Relaxed point defects in FeP4 (C2/c)

Each is one defect in a periodic cell, named by the atoms that it adds and removes. Nearby atoms may have rearranged, and its site needn't be the most stable one. Unless it was free, the lattice is the bulk crystal's, which may come from another functional.

One interstitial Ag atom (AgFe16P64, charge +2, atomic moments summing to 1 μB), loosely relaxed in r2SCAN:
81
Lattice="-10.0881 0 0.0082 0 10.3803 0 0.2287 0 -11.0643" pbc="T T T"
P -1.968 4.046 -10.831
P -7.046 4.08 -10.805
P -9.528 9.328 -10.794
P -4.516 9.293 -10.777
P -4.738 6.074 -10.621
P -2.09 0.94 -10.494
P -7.13 0.955 -10.496
P -9.638 6.085 -10.53
Ag -2.83 6.953 -9.428
P -8.894 2.409 -8.766
P -3.851 2.405 -8.768
P -6.378 7.634 -8.772
P -0.823 7.729 -8.835
P -6.38 4.411 -8.678
P -1.316 4.429 -8.67
P -8.856 9.684 -8.649
P -3.901 9.698 -8.606
Fe -7.397 0.811 -8.276
Fe -2.35 0.79 -8.278
Fe -9.837 5.967 -8.291
Fe -4.928 5.992 -8.262
P -8.393 4.404 -7.905
P -3.371 4.417 -7.893
P -5.93 9.678 -7.887
P -0.808 9.692 -7.884
P -5.885 2.416 -7.813
P -0.846 2.42 -7.819
P -8.373 7.626 -7.798
P -3.708 7.743 -7.53
P -7.662 0.968 -6.061
P -2.607 0.96 -6.059
P -0.058 6.147 -6.092
P -5.14 6.124 -6.028
P -7.763 4.099 -5.788
P -2.717 4.113 -5.789
P -0.192 9.306 -5.772
P -5.278 9.336 -5.738
Fe -6.199 2.582 -5.516
Fe -1.161 2.591 -5.522
Fe -8.711 7.784 -5.525
Fe -3.714 7.802 -5.436
P -2.099 6.261 -5.287
P -9.687 1.069 -5.237
P -4.637 1.07 -5.239
P -7.171 6.239 -5.248
P -9.797 4.215 -4.983
P -4.753 4.194 -4.98
P -7.298 9.429 -4.958
P -2.229 9.426 -4.959
P -6.498 2.744 -3.224
P -1.45 2.753 -3.23
P -1.444 5.922 -3.197
P -9.004 7.943 -3.232
P -3.994 7.96 -3.173
P -9.024 0.734 -3.127
P -3.976 0.73 -3.129
P -6.508 5.916 -3.142
Fe -5 4.372 -2.779
Fe 0.046 4.384 -2.775
Fe -7.519 9.576 -2.751
Fe -2.467 9.57 -2.746
P -3.513 5.902 -2.512
P -6.015 0.727 -2.383
P -0.972 0.737 -2.385
P -8.542 5.915 -2.396
P -8.54 2.756 -2.294
P -3.493 2.75 -2.298
P -6.036 7.945 -2.276
P -0.958 7.948 -2.332
P -5.249 4.137 -0.576
P -0.17 4.162 -0.567
P -2.737 6.107 -0.49
P -7.742 9.417 -0.538
P -2.698 9.404 -0.536
P -5.336 1.039 -0.258
P -0.297 1.058 -0.267
P -7.863 6.221 -0.282
Fe -8.819 2.567 0.001
Fe -3.774 2.556 0
Fe -6.324 7.764 0.001
Fe -1.189 7.764 -0.042

One interstitial Al atom (AlFe16P64, charge +3), loosely relaxed in r2SCAN:
81
Lattice="-10.0881 0 0.0082 0 10.3803 0 0.2287 0 -11.0643" pbc="T T T"
Fe -8.624 2.59 -11.047
Fe -6.047 7.79 -11.046
Fe -1.137 7.751 -11.016
P -4.63 9.465 -10.853
P -1.978 4.046 -10.79
P -7.083 4.115 -10.79
P -9.591 9.304 -10.767
P -4.713 6.011 -10.591
P -7.192 0.974 -10.497
P -2.107 0.988 -10.491
P -9.693 6.141 -10.488
Al -3.31 7.721 -9.934
P -8.895 2.421 -8.753
P -3.857 2.432 -8.758
P -6.37 4.442 -8.671
P -1.318 4.436 -8.661
P -6.373 7.62 -8.748
P -1.261 7.615 -8.626
P -8.89 9.635 -8.649
P -3.873 9.755 -8.623
Fe -7.4 0.791 -8.287
Fe -2.346 0.814 -8.282
Fe -9.909 5.986 -8.277
Fe -4.825 6.015 -8.327
P -8.405 4.447 -7.904
P -3.347 4.442 -7.909
P -5.906 9.638 -7.889
P -0.827 9.679 -7.879
P -5.897 2.426 -7.82
P -0.84 2.434 -7.806
P -8.413 7.611 -7.802
P -3.355 7.586 -7.62
P -7.653 0.967 -6.065
P -2.604 0.975 -6.056
P -0.066 6.148 -6.06
P -5.13 6.152 -6.069
P -7.764 4.121 -5.791
P -2.715 4.122 -5.788
P -5.257 9.322 -5.76
P -0.191 9.319 -5.768
Fe -6.201 2.597 -5.539
Fe -1.157 2.599 -5.519
Fe -8.723 7.787 -5.515
Fe -3.68 7.795 -5.494
P -4.641 1.076 -5.259
P -7.166 6.26 -5.26
P -9.68 1.075 -5.241
P -2.097 6.255 -5.248
P -9.793 4.222 -4.97
P -4.756 4.216 -5.001
P -7.288 9.424 -4.965
P -2.227 9.432 -4.961
P -6.518 2.767 -3.256
P -1.453 2.767 -3.228
P -9.025 7.959 -3.203
P -3.983 7.961 -3.207
P -9.031 0.744 -3.128
P -3.994 0.748 -3.144
P -6.51 5.935 -3.147
P -1.449 5.927 -3.148
Fe -5.013 4.384 -2.787
Fe 0.045 4.397 -2.76
Fe -7.526 9.581 -2.747
Fe -2.488 9.58 -2.745
P -3.514 5.905 -2.475
P -0.98 0.747 -2.39
P -6.043 0.759 -2.412
P -8.546 5.936 -2.389
P -8.551 2.769 -2.29
P -3.5 2.763 -2.31
P -6.024 7.96 -2.294
P -1.001 7.957 -2.287
P -5.296 4.131 -0.615
P -0.194 4.205 -0.556
P -2.774 9.491 -0.561
P -7.782 9.409 -0.547
P -2.8 6.08 -0.392
P -0.313 1.061 -0.266
P -5.426 1.168 -0.297
P -7.888 6.266 -0.266
Fe -3.809 2.585 0.001

One interstitial Al atom (AlFe16P64, charge +1), loosely relaxed in r2SCAN:
81
Lattice="-10.0881 0 0.0082 0 10.3803 0 0.2287 0 -11.0643" pbc="T T T"
Fe -8.631 2.598 -11.051
Fe -6.076 7.807 -11.056
Fe -1.164 7.773 -10.976
P -4.647 9.518 -10.883
P -7.085 4.124 -10.792
P -1.993 4.085 -10.792
P -9.61 9.315 -10.76
P -4.711 6.061 -10.587
P -7.196 0.983 -10.511
P -2.12 0.998 -10.512
P -9.694 6.155 -10.496
Al -3.372 7.738 -9.612
P -8.895 2.417 -8.755
P -3.84 2.428 -8.781
P -3.925 9.824 -8.807
P -6.364 4.428 -8.675
P -1.299 4.433 -8.665
P -6.336 7.638 -8.735
P -1.218 7.563 -8.605
P -8.896 9.629 -8.643
Fe -7.409 0.79 -8.294
Fe -2.332 0.827 -8.305
Fe -9.852 5.968 -8.291
Fe -4.834 5.964 -8.316
P -8.391 4.426 -7.909
P -3.342 4.434 -7.914
P -5.887 9.653 -7.928
P -0.85 9.653 -7.881
P -5.886 2.415 -7.838
P -0.841 2.426 -7.816
P -8.38 7.605 -7.807
P -3.039 7.073 -7.381
P -7.658 0.967 -6.079
P -2.609 0.966 -6.079
P -0.052 6.138 -6.077
P -5.145 6.168 -6.053
P -7.766 4.112 -5.796
P -2.728 4.115 -5.796
P -5.235 9.321 -5.806
P -0.204 9.312 -5.771
Fe -6.207 2.604 -5.55
Fe -1.162 2.598 -5.524
Fe -8.722 7.784 -5.515
Fe -3.714 7.794 -5.406
P -9.689 1.072 -5.252
P -4.645 1.072 -5.283
P -7.178 6.256 -5.256
P -2.126 6.253 -5.329
P -9.794 4.224 -4.973
P -4.766 4.221 -5.001
P -7.272 9.426 -4.991
P -2.242 9.426 -4.956
P -6.522 2.783 -3.281
P -3.998 0.759 -3.159
P -1.454 2.776 -3.235
P -1.445 5.945 -3.157
P -9.032 7.965 -3.203
P -3.994 7.974 -3.186
P -9.038 0.751 -3.139
P -6.51 5.948 -3.144
Fe -5.012 4.399 -2.788
Fe 0.05 4.397 -2.756
Fe -7.531 9.593 -2.762
Fe -2.487 9.598 -2.737
P -3.502 5.927 -2.454
P -6.056 0.788 -2.444
P -0.984 0.755 -2.39
P -8.546 5.941 -2.389
P -8.55 2.775 -2.3
P -3.503 2.777 -2.318
P -6.033 7.975 -2.277
P -1.01 7.957 -2.269
P -5.297 4.161 -0.611
P -0.204 4.223 -0.558
P -7.8 9.422 -0.552
P -2.789 9.482 -0.549
P -5.436 1.177 -0.359
P -0.325 1.073 -0.268
P -2.842 6.148 -0.341
P -7.893 6.28 -0.267
Fe -3.813 2.606 -0.018

One interstitial Al atom (AlFe16P64, charge +2, atomic moments summing to 0.8 μB), loosely relaxed in r2SCAN:
81
Lattice="-10.0881 0 0.0082 0 10.3803 0 0.2287 0 -11.0643" pbc="T T T"
Fe -6.056 7.804 -11.051
Fe -8.63 2.598 -11.045
Fe -1.159 7.759 -10.991
P -4.657 9.533 -10.876
P -7.084 4.123 -10.79
P -1.986 4.065 -10.789
P -9.604 9.309 -10.762
P -4.705 6.041 -10.581
P -7.198 0.982 -10.51
P -2.115 0.997 -10.504
P -9.694 6.15 -10.485
Al -3.344 7.778 -9.799
P -8.894 2.414 -8.751
P -3.848 2.422 -8.777
P -3.913 9.814 -8.778
P -6.365 4.43 -8.672
P -1.308 4.429 -8.661
P -6.352 7.624 -8.743
P -1.254 7.567 -8.584
P -8.896 9.625 -8.644
Fe -7.402 0.783 -8.294
Fe -2.34 0.822 -8.297
Fe -9.881 5.971 -8.279
Fe -4.821 5.98 -8.316
P -8.397 4.433 -7.907
P -3.346 4.428 -7.911
P -5.884 9.636 -7.915
P -0.845 9.658 -7.877
P -5.89 2.415 -7.834
P -0.84 2.424 -7.813
P -8.395 7.602 -7.805
P -3.217 7.36 -7.512
P -7.652 0.961 -6.077
P -2.605 0.966 -6.071
P -5.133 6.148 -6.058
P -0.058 6.139 -6.06
P -7.761 4.114 -5.796
P -2.717 4.117 -5.789
P -5.236 9.315 -5.788
P -0.195 9.316 -5.77
Fe -6.203 2.598 -5.551
Fe -1.156 2.596 -5.523
Fe -8.722 7.785 -5.515
Fe -3.676 7.771 -5.439
P -4.641 1.07 -5.275
P -7.169 6.258 -5.257
P -9.681 1.072 -5.249
P -2.097 6.245 -5.237
P -9.789 4.217 -4.968
P -4.758 4.213 -5
P -7.273 9.421 -4.981
P -2.229 9.426 -4.956
P -6.524 2.779 -3.281
P -3.998 0.754 -3.153
P -1.453 2.77 -3.233
P -9.027 7.961 -3.201
P -3.986 7.966 -3.186
P -9.035 0.747 -3.137
P -6.509 5.942 -3.144
P -1.446 5.928 -3.129
Fe -5.013 4.39 -2.787
Fe 0.049 4.395 -2.756
Fe -7.531 9.587 -2.757
Fe -2.487 9.59 -2.741
P -3.511 5.914 -2.452
P -6.058 0.784 -2.442
P -0.981 0.751 -2.389
P -8.544 5.938 -2.385
P -8.551 2.771 -2.295
P -3.501 2.771 -2.316
P -6.028 7.97 -2.285
P -1.006 7.961 -2.273
P -5.296 4.152 -0.612
P -0.2 4.216 -0.553
P -7.793 9.417 -0.551
P -2.792 9.495 -0.556
P -5.445 1.19 -0.358
P -2.826 6.115 -0.353
P -0.32 1.07 -0.266
P -7.889 6.278 -0.263
Fe -3.812 2.6 -0.013

One interstitial Ni atom (Fe16NiP64, charge +2), loosely relaxed in r2SCAN:
81
Lattice="-10.0881 0 0.0082 0 10.3803 0 0.2287 0 -11.0643" pbc="T T T"
Fe -1.025 7.78 -11.056
P -7.021 4.094 -10.84
P -1.99 4.122 -10.814
P -9.548 9.302 -10.804
P -4.488 9.34 -10.829
P -4.613 6.136 -10.558
P -7.133 0.96 -10.514
P -2.084 0.968 -10.515
P -9.665 6.146 -10.515
P -6.116 7.694 -8.926
P -8.89 2.377 -8.804
P -3.833 2.412 -8.77
P -6.268 4.34 -8.755
P -1.33 7.622 -8.774
P -1.337 4.435 -8.69
P -8.909 9.65 -8.676
P -3.835 9.657 -8.686
Fe -7.395 0.782 -8.292
Fe -2.35 0.804 -8.292
Fe -9.904 5.968 -8.264
Fe -4.882 5.961 -8.321
Ni -7.387 6.134 -8.271
P -3.353 4.433 -7.901
P -0.868 9.65 -7.907
P -5.874 9.653 -7.903
P -5.897 2.388 -7.795
P -0.852 2.418 -7.828
P -8.526 4.338 -7.833
P -3.373 7.626 -7.827
P -8.667 7.697 -7.656
P -7.651 0.957 -6.07
P -2.611 0.966 -6.074
P -5.12 6.141 -6.071
P -0.085 6.136 -6.032
P -7.778 4.091 -5.753
P -2.715 4.121 -5.784
P -5.245 9.302 -5.786
P -0.22 9.335 -5.771
Fe -6.201 2.589 -5.525
Fe -1.153 2.6 -5.533
Fe -8.754 7.808 -5.491
Fe -3.68 7.78 -5.539
P -4.638 1.066 -5.253
P -7.167 6.251 -5.259
P -2.12 6.255 -5.25
P -9.681 1.077 -5.249
P -4.751 4.217 -4.987
P -7.28 9.425 -4.971
P -2.244 9.425 -4.981
P -9.804 4.213 -4.938
P -6.487 2.767 -3.226
P -1.444 2.767 -3.225
P -9.017 7.961 -3.188
P -3.96 7.959 -3.239
P -9.015 0.749 -3.138
P -3.971 0.745 -3.139
P -6.494 5.935 -3.144
P -1.448 5.937 -3.134
Fe -4.984 4.395 -2.778
Fe 0.053 4.396 -2.754
Fe -7.509 9.593 -2.762
Fe -2.465 9.588 -2.767
P -6.01 0.75 -2.393
P -0.965 0.744 -2.399
P -8.531 5.937 -2.381
P -3.488 5.936 -2.401
P -8.533 2.771 -2.295
P -3.486 2.772 -2.302
P -6.003 7.965 -2.329
P -0.972 7.964 -2.286
P -5.221 4.209 -0.584
P -7.741 9.42 -0.555
P -2.691 9.424 -0.553
P -0.183 4.213 -0.547
P -5.335 1.076 -0.274
P -0.289 1.061 -0.277
P -7.849 6.252 -0.258
P -2.807 6.252 -0.276
Fe -8.819 2.585 -0.001
Fe -3.776 2.597 0
Fe -6.261 7.809 -0.029

One interstitial Ni atom (Fe16NiP64, charge +4, atomic moments summing to 2.1 μB), loosely relaxed in r2SCAN:
81
Lattice="-10.0881 0 0.0082 0 10.3803 0 0.2287 0 -11.0643" pbc="T T T"
Fe -0.971 7.746 -10.97
P -6.996 4.073 -10.82
P -1.995 4.098 -10.837
P -4.491 9.298 -10.781
P -9.581 9.399 -10.771
P -9.646 6.014 -10.604
P -4.576 6.111 -10.574
P -7.117 0.959 -10.486
P -2.096 0.962 -10.498
Ni -8.285 7.673 -9.976
P -8.868 2.491 -8.787
P -3.855 2.485 -8.767
P -6.369 4.492 -8.698
P -1.347 4.523 -8.73
P -1.369 7.713 -8.707
P -3.85 9.698 -8.653
P -6.402 7.68 -8.628
P -8.898 9.742 -8.619
Fe -4.89 6.07 -8.357
Fe 0.161 6.097 -8.367
Fe -7.383 0.867 -8.266
Fe -2.321 0.902 -8.214
P -0.805 2.533 -7.902
P -8.395 4.518 -7.932
P -3.378 4.514 -7.95
P -5.885 9.72 -7.89
P -0.832 9.707 -7.853
P -5.884 2.491 -7.82
P -3.394 7.679 -7.817
P -8.43 7.694 -7.709
P -5.134 6.155 -6.092
P -0.096 6.15 -6.083
P -2.656 0.91 -6.005
P -7.659 0.966 -6.045
P -7.767 4.124 -5.812
P -2.738 4.128 -5.836
P -5.256 9.305 -5.771
P -0.206 9.31 -5.748
Fe -1.192 2.552 -5.63
Fe -6.208 2.596 -5.528
Fe -8.741 7.779 -5.484
Fe -3.69 7.778 -5.528
P -7.158 6.254 -5.26
P -2.125 6.255 -5.271
P -9.686 1.051 -5.246
P -4.672 1.054 -5.223
P -9.807 4.202 -5.018
P -4.756 4.222 -5.008
P -7.284 9.412 -4.962
P -2.237 9.384 -4.948
P -1.45 2.743 -3.272
P -6.483 2.741 -3.226
P -6.474 5.907 -3.166
P -1.437 5.917 -3.158
P -9.003 7.925 -3.182
P -3.952 7.934 -3.214
P -9.02 0.719 -3.127
P -3.978 0.709 -3.121
Fe -4.976 4.368 -2.785
Fe 0.052 4.356 -2.811
Fe -7.503 9.536 -2.731
Fe -2.455 9.552 -2.731
P -6.009 0.72 -2.371
P -0.973 0.736 -2.398
P -8.516 5.882 -2.444
P -3.471 5.911 -2.41
P -8.522 2.741 -2.313
P -3.486 2.742 -2.325
P -5.994 7.933 -2.297
P -0.948 7.938 -2.269
P -0.201 4.137 -0.615
P -5.201 4.181 -0.568
P -7.773 9.439 -0.51
P -2.685 9.392 -0.52
P -7.789 6.139 -0.357
P -5.322 1.04 -0.259
P -0.316 1.112 -0.28
P -2.778 6.224 -0.284
Fe -8.809 2.579 -0.008
Fe -3.77 2.569 0
Fe -6.232 7.727 -0.016

One interstitial Ni atom (Fe16NiP64, charge +1, atomic moments summing to 1 μB), loosely relaxed in r2SCAN:
81
Lattice="-10.0881 0 0.0082 0 10.3803 0 0.2287 0 -11.0643" pbc="T T T"
Fe -1.026 7.782 -11.058
P -7.019 4.093 -10.825
P -1.987 4.118 -10.808
P -9.547 9.302 -10.8
P -4.488 9.334 -10.82
P -7.132 0.958 -10.513
P -2.084 0.968 -10.515
P -9.666 6.147 -10.503
P -4.608 6.142 -10.55
P -6.143 7.703 -8.899
P -8.901 2.377 -8.798
P -3.84 2.405 -8.771
P -1.328 7.623 -8.768
P -6.293 4.339 -8.73
P -1.338 4.423 -8.681
P -8.911 9.657 -8.672
P -3.833 9.659 -8.677
Fe -7.394 0.788 -8.292
Fe -2.349 0.802 -8.297
Fe -4.845 5.968 -8.323
Fe 0.146 5.97 -8.271
Ni -7.383 6.15 -8.264
P -8.498 4.339 -7.856
P -3.357 4.423 -7.909
P -5.873 9.657 -7.908
P -0.866 9.657 -7.915
P -5.888 2.386 -7.796
P -0.857 2.409 -7.826
P -3.372 7.627 -7.833
P -8.644 7.708 -7.687
P -7.653 0.956 -6.071
P -2.614 0.965 -6.079
P -5.118 6.145 -6.08
P -0.089 6.141 -6.041
P -7.778 4.091 -5.766
P -2.718 4.118 -5.79
P -5.246 9.302 -5.79
P -0.219 9.333 -5.778
Fe -6.203 2.585 -5.521
Fe -1.159 2.595 -5.524
Fe -8.761 7.808 -5.489
Fe -3.676 7.784 -5.538
P -4.639 1.065 -5.252
P -7.167 6.252 -5.272
P -2.12 6.253 -5.252
P -9.683 1.075 -5.249
P -4.753 4.218 -4.988
P -7.282 9.42 -4.974
P -2.241 9.427 -4.981
P -9.803 4.214 -4.948
P -6.485 2.766 -3.225
P -1.442 2.769 -3.223
P -6.497 5.938 -3.152
P -9.016 7.957 -3.196
P -3.961 7.958 -3.242
P -9.014 0.747 -3.138
P -3.972 0.744 -3.139
P -1.449 5.937 -3.136
Fe -4.986 4.398 -2.777
Fe 0.056 4.399 -2.756
Fe -7.509 9.59 -2.762
Fe -2.464 9.588 -2.766
P -6.01 0.747 -2.391
P -0.964 0.744 -2.397
P -8.527 5.938 -2.374
P -3.487 5.936 -2.399
P -8.533 2.771 -2.295
P -3.488 2.774 -2.304
P -6.003 7.961 -2.322
P -0.969 7.962 -2.284
P -5.221 4.211 -0.577
P -7.741 9.416 -0.553
P -2.693 9.423 -0.551
P -0.181 4.215 -0.546
P -5.333 1.073 -0.271
P -0.288 1.061 -0.276
P -2.807 6.25 -0.275
P -7.848 6.251 -0.247
Fe -8.817 2.583 -0.004
Fe -3.773 2.595 -0.008
Fe -6.258 7.807 -0.033

One interstitial Ni atom (Fe32NiP128), relaxed in r2SCAN:
161
Lattice="-10.0881 -10.3803 0.0082 10.0881 -10.3803 -0.0082 9.8594 0 11.0561" pbc="T T T"
Fe 1.26 -18.157 -0.001
Fe -1.257 -12.975 0.002
Fe 3.785 -12.975 0
Fe -3.782 -7.787 0.003
Fe 6.307 -7.784 -0.004
P 0.257 -1.008 0.23
P -2.216 -16.639 0.27
P 2.827 -16.637 0.266
P -4.736 -11.448 0.27
P 0.306 -11.449 0.269
P 5.346 -11.445 0.263
P -2.22 -6.262 0.268
P 2.838 -6.279 0.265
P -4.844 -14.608 0.548
P 5.233 -14.61 0.543
P 2.714 -9.42 0.548
P 7.75 -9.41 0.54
P 0.162 -4.256 0.534
P 0.192 -14.606 0.551
P -7.372 -9.405 0.559
P -2.328 -9.416 0.55
Ni 1.631 -2.57 1.137
P 0.972 -18.341 2.299
P -1.548 -13.152 2.301
P 3.494 -13.153 2.297
P 8.533 -13.158 2.293
P -4.073 -7.964 2.302
P 0.97 -7.965 2.298
P 6.014 -7.965 2.296
P -1.555 -16.322 2.394
P 3.488 -16.319 2.389
P -4.071 -11.126 2.394
P 0.966 -11.13 2.391
P 6.012 -11.13 2.385
P 11.059 -11.105 2.38
P -1.561 -5.945 2.394
P 3.489 -5.939 2.389
P 3.522 -2.776 2.364
Fe 2.478 -19.959 2.768
Fe -0.053 -14.781 2.766
Fe 4.992 -14.782 2.759
Fe -2.572 -9.591 2.768
Fe 2.47 -9.591 2.763
Fe 7.515 -9.592 2.759
Fe -0.062 -4.419 2.781
Fe 5.004 -4.405 2.759
P 1.45 -16.319 3.14
P 6.492 -16.323 3.133
P -1.07 -11.129 3.143
P 3.974 -11.129 3.137
P 9.024 -11.138 3.134
P 1.449 -5.943 3.144
P 6.497 -5.944 3.137
P 3.973 -18.341 3.235
P -3.589 -13.152 3.24
P 1.449 -13.153 3.233
P 6.493 -13.153 3.232
P -6.106 -11.113 3.152
P -1.074 -7.965 3.234
P 3.969 -7.963 3.234
P 9.016 -7.966 3.228
P 1.461 -2.813 3.338
P -0.302 -14.606 4.983
P 4.744 -14.607 4.974
P 9.774 -14.613 4.988
P -2.825 -9.417 4.984
P 2.22 -9.417 4.981
P 7.263 -9.417 4.976
P 12.307 -9.415 4.978
P 4.745 -4.229 4.982
P 2.11 -16.639 5.261
P 7.152 -16.64 5.256
P -0.413 -11.448 5.265
P 4.631 -11.449 5.26
P 9.666 -11.449 5.27
P 2.108 -6.262 5.267
P 7.155 -6.26 5.26
P 4.631 -1.068 5.266
Fe 3.671 -18.165 5.531
Fe 1.15 -12.973 5.528
Fe 6.192 -12.976 5.529
Fe -1.374 -7.784 5.529
Fe 3.671 -7.786 5.531
Fe 8.715 -7.787 5.526
Fe 6.193 -2.595 5.528
Fe 11.224 -12.978 5.562
P 5.232 -19.691 5.796
P 2.713 -14.502 5.788
P 7.748 -14.504 5.799
P 0.188 -9.311 5.796
P 5.233 -9.313 5.795
P 10.274 -9.314 5.793
P 2.711 -4.128 5.813
P 7.755 -4.123 5.793
P 5.122 -16.536 6.075
P -2.444 -11.344 6.083
P 2.602 -11.344 6.079
P 7.64 -11.342 6.078
P 12.686 -11.342 6.078
P 0.076 -6.158 6.085
P 5.123 -6.157 6.079
P 10.166 -6.156 6.07
P 8.413 -17.983 7.811
P 0.85 -12.797 7.826
P 5.897 -12.798 7.821
P 10.937 -12.797 7.839
P 3.373 -7.609 7.829
P 8.416 -7.609 7.821
P 13.462 -7.608 7.818
P 5.896 -2.418 7.825
P 3.373 -14.823 7.905
P 8.413 -14.823 7.92
P 0.846 -9.628 7.921
P 5.893 -9.63 7.919
P 10.937 -9.632 7.916
P 15.98 -9.63 7.909
P 3.373 -4.443 7.928
P 8.415 -4.44 7.915
Fe 4.875 -16.362 8.293
Fe 9.918 -16.361 8.292
Fe 2.353 -11.171 8.293
Fe 7.395 -11.168 8.294
Fe 12.441 -11.169 8.293
Fe 4.873 -5.981 8.296
Fe 9.917 -5.984 8.287
Fe 7.394 -0.786 8.291
P 11.42 -4.446 8.638
P 6.377 -14.821 8.67
P 11.422 -14.823 8.67
P -1.197 -9.617 8.665
P 3.857 -9.633 8.671
P 8.9 -9.632 8.667
P 13.944 -9.63 8.665
P 6.377 -4.443 8.668
P 6.372 -17.988 8.759
P 3.857 -12.799 8.754
P 8.89 -12.798 8.764
P 13.94 -12.798 8.758
P 1.329 -7.607 8.766
P 6.372 -7.608 8.761
P 11.418 -7.611 8.754
P 8.892 -2.416 8.76
P 9.673 -16.529 10.508
P 2.094 -11.316 10.507
P 7.153 -11.34 10.513
P 12.196 -11.344 10.508
P 17.23 -11.339 10.498
P 4.628 -6.156 10.513
P 9.666 -6.184 10.493
P 14.726 -6.159 10.503
P 12.112 -4.17 10.742
P 9.534 -19.643 10.769
P 7.043 -14.505 10.792
P 12.082 -14.502 10.791
P 4.519 -9.312 10.794
P 9.56 -9.314 10.79
P 14.603 -9.31 10.787
P 7.03 -4.123 10.79
Fe 3.617 -12.983 11.009
Fe 8.577 -2.594 11.048
Fe 11.124 -7.792 11.054

One interstitial Co atom (CoFe16P64, charge +3, atomic moments summing to 4 μB), relaxed in r2SCAN:
81
Lattice="-10.0881 0 0.0082 0 10.3803 0 0.2287 0 -11.0643" pbc="T T T"
Fe -1.005 7.791 -11.047
P -7.016 4.093 -10.791
P -2.006 4.118 -10.801
P -4.508 9.329 -10.79
P -9.614 9.409 -10.813
P -7.137 0.984 -10.494
P -2.109 0.973 -10.513
P -9.755 6.072 -10.528
P -4.613 6.144 -10.516
Co -8.354 7.673 -9.95
P -8.888 2.442 -8.757
P -3.844 2.438 -8.76
P -6.361 4.463 -8.668
P -1.325 4.456 -8.68
P -6.34 7.624 -8.698
P -1.33 7.636 -8.745
P -8.898 9.713 -8.664
P -3.84 9.652 -8.664
Fe -7.377 0.826 -8.278
Fe -2.342 0.812 -8.289
Fe -9.895 6.018 -8.295
Fe -4.858 6.005 -8.298
P -8.393 4.461 -7.912
P -3.356 4.461 -7.916
P -5.878 9.676 -7.907
P -0.845 9.652 -7.903
P -0.839 2.441 -7.84
P -5.88 2.451 -7.824
P -3.364 7.634 -7.825
P -8.426 7.618 -7.715
P -7.64 0.973 -6.057
P -2.596 0.965 -6.068
P -5.109 6.155 -6.069
P -0.076 6.153 -6.061
P -7.75 4.123 -5.795
P -2.703 4.122 -5.803
P -5.227 9.314 -5.792
P -0.191 9.322 -5.782
Fe -6.186 2.601 -5.527
Fe -1.143 2.596 -5.543
Fe -8.707 7.794 -5.499
Fe -3.668 7.789 -5.53
P -9.67 1.074 -5.254
P -4.625 1.074 -5.261
P -7.136 6.254 -5.255
P -2.107 6.264 -5.264
P -9.784 4.219 -4.994
P -4.732 4.226 -4.993
P -7.255 9.43 -4.983
P -2.22 9.422 -4.983
P -6.489 2.748 -3.222
P -1.452 2.757 -3.25
P -6.488 5.911 -3.152
P -1.45 5.923 -3.15
P -9.018 7.943 -3.201
P -3.955 7.944 -3.228
P -9.022 0.731 -3.139
P -3.974 0.731 -3.146
Fe -4.988 4.376 -2.773
Fe 0.052 4.378 -2.785
Fe -7.511 9.553 -2.758
Fe -2.468 9.573 -2.763
P -6.006 0.729 -2.386
P -0.975 0.747 -2.408
P -8.539 5.908 -2.427
P -3.485 5.922 -2.397
P -8.53 2.754 -2.305
P -3.487 2.757 -2.309
P -6.003 7.942 -2.323
P -0.967 7.951 -2.297
P -5.22 4.214 -0.552
P -0.206 4.177 -0.589
P -2.71 9.422 -0.55
P -7.786 9.461 -0.534
P -5.338 1.068 -0.266
P -0.332 1.134 -0.298
P -7.795 6.169 -0.345
P -2.816 6.259 -0.273
Fe -8.829 2.597 0.004
Fe -3.787 2.597 0.001
Fe -6.288 7.778 -0.029

One interstitial Co atom (CoFe16P64, charge +1, atomic moments summing to 2 μB), relaxed in r2SCAN:
81
Lattice="-10.0881 0 0.0082 0 10.3803 0 0.2287 0 -11.0643" pbc="T T T"
Fe -1.012 7.788 -11.05
P -7.019 4.099 -10.794
P -2.004 4.114 -10.803
P -4.515 9.314 -10.793
P -9.601 9.413 -10.827
P -7.136 0.977 -10.501
P -2.113 0.976 -10.512
P -9.77 6.069 -10.52
P -4.615 6.155 -10.516
Co -8.408 7.66 -9.94
P -8.887 2.423 -8.767
P -3.846 2.42 -8.767
P -6.359 4.443 -8.67
P -1.326 4.435 -8.678
P -6.364 7.595 -8.678
P -1.328 7.62 -8.748
P -3.844 9.636 -8.669
P -8.898 9.689 -8.684
Fe -7.378 0.806 -8.29
Fe -2.344 0.795 -8.296
Fe -9.9 5.985 -8.293
Fe -4.858 5.981 -8.3
P -8.395 4.442 -7.915
P -3.36 4.443 -7.92
P -0.84 9.634 -7.914
P -5.881 9.653 -7.91
P -5.884 2.429 -7.819
P -0.841 2.421 -7.834
P -3.369 7.617 -7.823
P -8.398 7.577 -7.706
P -7.635 0.97 -6.069
P -2.595 0.967 -6.078
P -5.108 6.153 -6.074
P -0.075 6.156 -6.066
P -7.75 4.126 -5.795
P -2.709 4.125 -5.803
P -5.23 9.315 -5.792
P -0.194 9.325 -5.786
Fe -6.187 2.601 -5.526
Fe -1.145 2.601 -5.542
Fe -8.72 7.796 -5.499
Fe -3.666 7.788 -5.529
P -9.668 1.076 -5.258
P -4.625 1.073 -5.26
P -7.14 6.259 -5.252
P -2.106 6.263 -5.263
P -9.785 4.225 -4.988
P -4.738 4.228 -4.982
P -7.26 9.428 -4.974
P -2.223 9.425 -4.981
P -1.449 2.774 -3.256
P -6.48 2.77 -3.231
P -9.002 7.963 -3.209
P -3.957 7.962 -3.23
P -3.968 0.747 -3.142
P -9.015 0.752 -3.139
P -6.482 5.937 -3.145
P -1.444 5.942 -3.147
Fe -4.982 4.401 -2.764
Fe 0.055 4.395 -2.78
Fe -7.502 9.588 -2.758
Fe -2.46 9.59 -2.761
P -6.002 0.751 -2.387
P -0.972 0.766 -2.41
P -8.532 5.928 -2.415
P -3.481 5.94 -2.397
P -8.524 2.773 -2.301
P -3.487 2.775 -2.302
P -6.001 7.97 -2.295
P -0.957 7.969 -2.29
P -5.22 4.22 -0.551
P -0.202 4.178 -0.59
P -2.714 9.424 -0.55
P -7.781 9.456 -0.548
P -5.337 1.067 -0.263
P -0.336 1.132 -0.298
P -7.794 6.19 -0.329
P -2.817 6.258 -0.27
Fe -8.827 2.598 -0.001
Fe -3.785 2.597 0
Fe -6.277 7.771 -0.031
